Relaxed structures from a DFT study of these cases:
- tricarbonyl(cycloheptatriene)molybdenum adsorbed on a full inhibitor layer of 3-hexyne (bound by hexyne → C6H9* + ½ H2; 3.4 per nm²) on bare W(110)
- the reaction Mo(cht)(CO)3 → Mo(cht)(CO)2* + CO* (Mo(cht)(CO)3 = tricarbonyl(cycloheptatriene)molybdenum) at a full inhibitor layer of 3-hexyne (bound by hexyne → C6H9* + ½ H2; 3.4 per nm²) on bare W(110)
- the reaction Mo(cht)(CO)3 → C10H7MoO3* + H* (by C-H scission; Mo(cht)(CO)3 = tricarbonyl(cycloheptatriene)molybdenum) at a full inhibitor layer of 3-hexyne (bound by hexyne → C6H9* + ½ H2; 3.4 per nm²) on bare W(110)
- tricarbonyl(cycloheptatriene)molybdenum adsorbed on a full inhibitor layer of 3-hexyne (bound by hexyne → C6H9* + ½ H2; 3.4 per nm²), less one molecule per cell, on bare W(110)
- the reaction Mo(cht)(CO)3 → Mo(cht)(CO)2* + CO* (Mo(cht)(CO)3 = tricarbonyl(cycloheptatriene)molybdenum) at a full inhibitor layer of 3-hexyne (bound by hexyne → C6H9* + ½ H2; 3.4 per nm²), less one molecule per cell, on bare W(110)
- the reaction Mo(cht)(CO)3 → Mo(cht)(CO)3* (between the inhibitors; Mo(cht)(CO)3 = tricarbonyl(cycloheptatriene)molybdenum) at a full inhibitor layer of 3-hexyne (bound by hexyne → C6H9* + ½ H2; 3.4 per nm²), less one molecule per cell, on bare W(110)
- the reaction Mo(cht)(CO)3 → C10H7MoO3* + H* (by C-H scission; Mo(cht)(CO)3 = tricarbonyl(cycloheptatriene)molybdenum) at a full inhibitor layer of 3-hexyne (bound by hexyne → C6H9* + ½ H2; 3.4 per nm²), less one molecule per cell, on bare W(110)

They can include metastable forms and reference structures, such as a clean host or a free molecule. Learned potentials proposed many of the starting structures, and made any amorphous part.

A slab (C34H44MoO3W84), relaxed in r2SCAN+rVV10 with the first 42 atoms held:
166
Lattice="12.9382 0 0 -5.9863 11.47 0 0 0 27.5" pbc="T T F"
W 3.862 0.273 6
W 11.586 0.819 6
W 6.373 1.365 6
W 1.159 1.912 6
W 8.883 2.458 6
W 3.669 3.004 6
W -1.545 3.55 6
W 6.179 4.096 6
W 0.965 4.643 6
W 8.69 5.189 6
W 3.476 5.735 6
W -1.738 6.281 6
W 5.986 6.827 6
W 0.772 7.374 6
W 8.497 7.92 6
W 3.283 8.466 6
W -1.931 9.012 6
W 5.793 9.558 6
W 0.579 10.104 6
W -4.635 10.651 6
W 3.09 11.197 6
W 0 0 8.235
W 7.724 0.546 8.235
W 2.51 1.092 8.235
W 10.235 1.639 8.235
W 5.021 2.185 8.235
W -0.193 2.731 8.235
W 7.531 3.277 8.235
W 2.317 3.823 8.235
W 10.042 4.37 8.235
W 4.828 4.916 8.235
W -0.386 5.462 8.235
W 7.338 6.008 8.235
W 2.124 6.554 8.235
W -3.09 7.101 8.235
W 4.635 7.647 8.235
W -0.579 8.193 8.235
W 7.145 8.739 8.235
W 1.931 9.285 8.235
W -3.283 9.832 8.235
W 4.441 10.378 8.235
W -0.772 10.924 8.235
W 6.368 1.376 10.438
W 3.677 3.022 10.43
W -1.704 6.275 10.435
W 3.838 0.277 10.481
W 11.558 0.803 10.489
W 1.161 1.903 10.488
W 8.884 2.446 10.459
W -1.522 3.547 10.476
W 6.181 4.103 10.49
W 0.991 4.637 10.466
W 8.695 5.17 10.482
W 3.48 5.739 10.458
W 5.997 6.84 10.518
W 0.773 7.366 10.497
W 8.502 7.925 10.462
W 3.298 8.468 10.503
W -1.929 9.012 10.503
W 5.789 9.577 10.454
W 0.569 10.1 10.452
W -4.648 10.624 10.465
W 3.064 11.195 10.465
W 7.726 0.538 12.623
W 2.503 1.105 12.613
W 2.321 3.825 12.633
W 10.035 4.293 12.626
W -3.043 6.983 12.578
W -0.741 11.013 12.65
W 0.04 0.037 12.703
W 10.196 1.656 12.662
W 4.973 2.192 12.659
W -0.222 2.74 12.684
W 7.52 3.296 12.669
W 4.847 4.953 12.683
W -0.39 5.478 12.721
W 4.621 7.68 12.678
W -0.571 8.219 12.729
W 7.115 8.761 12.718
W 1.865 9.272 12.726
W 4.439 10.393 12.749
W 7.3 6.001 12.789
W 2.185 6.563 12.755
W -3.288 9.812 12.766
H 9.097 5.638 13.624
C 5.807 3.47 14.14
C -4.056 8.128 14.096
C 9.357 0.398 14.237
C 0.626 3.958 14.22
C 1.334 5.184 14.159
C -1.281 6.652 14.206
C 6.14 10.215 14.179
C 2.704 10.609 14.18
C 5.39 9.004 14.265
C 6.546 4.675 14.359
O 7.663 7.546 14.361
C -1.809 10.082 14.353
O -1.001 11.014 14.71
C 5.181 2.387 14.874
C 1.887 6.217 14.998
Mo -2.326 8.299 15.014
C 2.145 9.53 14.964
C 6.754 11.265 14.951
H 5.871 1.63 15.233
H 2.853 8.736 15.163
H 12.028 0.532 15.305
H -0.109 2.257 15.276
H 10.339 1.932 15.388
H 3.289 3.279 15.38
H 1.134 6.92 15.351
C 0.332 3.231 15.525
O -1.381 6.547 15.505
H 4.491 7.54 15.537
C 9.673 1.072 15.564
C 5.218 8.35 15.624
H -4.44 10.194 15.636
H 7.871 2.253 15.662
H 3.805 5.44 15.686
C 4.017 2.587 15.806
H 8.899 4.28 15.787
C 6.837 4.976 15.833
H 6.176 7.869 15.836
H 8.746 6.036 15.867
C -5.06 11.039 15.925
H 1.57 0.451 15.983
H 3.52 1.628 15.98
H 1.295 2.989 15.989
H 0.519 10.545 15.996
H -1.545 4.159 16.082
C 2.875 5.856 16.082
H 6.32 5.898 16.109
C 1.183 9.697 16.11
H 10.23 0.374 16.195
C 8.311 5.099 16.211
H 0.556 8.809 16.239
C 8.431 1.561 16.294
H 6.385 4.174 16.425
C -0.569 3.942 16.52
H 7.774 0.731 16.553
H 3.114 6.731 16.689
H 3.924 9.767 16.671
H 4.324 2.983 16.784
H -0.146 4.892 16.842
H 2.446 5.112 16.765
C 4.869 9.247 16.808
H -5.428 10.844 16.94
H -2.516 10.817 16.888
H 1.739 9.816 17.05
H 5.647 9.987 16.983
C -2.401 8.663 17.139
H 8.708 2.086 17.211
H 8.42 5.067 17.298
H -0.715 3.305 17.397
C -2.193 10.024 17.555
H -2.351 6.608 17.704
H 4.788 8.633 17.709
C -2.468 7.638 18.03
C -1.385 10.41 18.596
H -1.102 11.459 18.636
C -2.617 7.899 19.501
C -0.745 9.526 19.516
H -3.326 8.718 19.664
C -1.241 8.325 19.898
H 0.207 9.846 19.931
H -2.945 7.016 20.048
H -0.635 7.653 20.497

A slab (C24H36W84), relaxed in r2SCAN+rVV10 with the first 42 atoms held:
144
Lattice="12.9382 0 0 -5.9863 11.47 0 0 0 25" pbc="T T F"
W 3.862 0.273 6
W 11.586 0.819 6
W 6.373 1.365 6
W 1.159 1.912 6
W 8.883 2.458 6
W 3.669 3.004 6
W -1.545 3.55 6
W 6.179 4.096 6
W 0.965 4.643 6
W 8.69 5.189 6
W 3.476 5.735 6
W -1.738 6.281 6
W 5.986 6.827 6
W 0.772 7.374 6
W 8.497 7.92 6
W 3.283 8.466 6
W -1.931 9.012 6
W 5.793 9.558 6
W 0.579 10.104 6
W -4.635 10.651 6
W 3.09 11.197 6
W 0 0 8.235
W 7.724 0.546 8.235
W 2.51 1.092 8.235
W 10.235 1.639 8.235
W 5.021 2.185 8.235
W -0.193 2.731 8.235
W 7.531 3.277 8.235
W 2.317 3.823 8.235
W 10.042 4.37 8.235
W 4.828 4.916 8.235
W -0.386 5.462 8.235
W 7.338 6.008 8.235
W 2.124 6.554 8.235
W -3.09 7.101 8.235
W 4.635 7.647 8.235
W -0.579 8.193 8.235
W 7.145 8.739 8.235
W 1.931 9.285 8.235
W -3.283 9.832 8.235
W 4.441 10.378 8.235
W -0.772 10.924 8.235
W 6.371 1.38 10.44
W 3.669 3.022 10.449
W -1.743 6.281 10.449
W 8.506 7.901 10.446
W 3.864 0.286 10.474
W 11.565 0.801 10.491
W 1.16 1.912 10.487
W 8.889 2.441 10.461
W -1.537 3.556 10.481
W 6.174 4.091 10.49
W 0.974 4.654 10.492
W 8.685 5.172 10.478
W 3.471 5.74 10.465
W 5.989 6.823 10.498
W 0.761 7.379 10.489
W 3.304 8.471 10.508
W -1.933 9.011 10.47
W 5.806 9.562 10.474
W 0.569 10.119 10.459
W -4.63 10.634 10.461
W 3.078 11.188 10.477
W 7.714 0.535 12.62
W 2.519 1.08 12.633
W 10.027 4.384 12.618
W -3.084 7.08 12.593
W -0.593 8.198 12.63
W 7.145 8.726 12.641
W -3.284 9.833 12.603
W -0.772 10.902 12.615
W 0.056 0.04 12.718
W 10.213 1.676 12.665
W 4.997 2.136 12.684
W -0.205 2.743 12.677
W 7.539 3.284 12.672
W 2.319 3.814 12.672
W 4.835 4.922 12.67
W -0.426 5.478 12.683
W 7.36 5.984 12.699
W 4.661 7.661 12.702
W 1.867 9.272 12.742
W 2.177 6.574 12.755
W 4.452 10.38 12.777
C 5.793 3.481 14.121
C 9.386 0.397 14.222
C 0.586 4.003 14.221
C 1.245 5.262 14.15
C 6.243 10.158 14.159
C 2.661 10.65 14.177
C 6.579 4.675 14.286
C 5.532 8.929 14.268
C 5.234 2.387 14.907
C 1.98 9.631 14.949
C 6.943 11.155 14.943
C 1.854 6.263 14.994
H -4.198 9.993 15.25
H 5.986 1.725 15.329
H 10.493 1.876 15.317
H 1.155 7.025 15.335
H -0.274 2.442 15.425
H 3.264 3.151 15.362
H 8.361 6.59 15.438
H 2.618 8.865 15.381
H 0.191 10.774 15.355
H 12.286 0.395 15.458
C 9.761 1.078 15.528
H 8.094 2.433 15.612
C 0.201 3.42 15.575
H 3.722 5.368 15.642
H 4.744 7.417 15.564
C 5.408 8.283 15.639
C 6.859 5.04 15.745
C 4.064 2.58 15.84
H -1.626 4.552 15.78
H 9.022 4.992 15.755
C 0.779 9.962 15.803
C -4.787 10.765 15.763
H 1.852 0.153 15.94
H 6.4 7.879 15.87
H 0.115 9.099 15.908
C 8.212 5.676 16.024
H 3.654 1.608 16.128
H 1.119 3.216 16.138
H 6.06 5.707 16.081
C 2.844 5.865 16.061
H 10.276 0.352 16.165
C 8.579 1.695 16.256
H 6.757 4.127 16.342
C -0.728 4.331 16.365
H 7.841 0.939 16.525
H -0.244 5.283 16.593
H 3.176 6.74 16.623
H 3.984 9.617 16.616
H -5.07 10.355 16.743
H 4.348 3.11 16.76
H 2.394 5.176 16.788
C 4.967 9.181 16.79
H 1.069 10.279 16.815
H 5.676 9.994 16.944
H 8.309 5.931 17.083
H 8.907 2.2 17.168
H -1.03 3.862 17.304
H 4.919 8.598 17.714
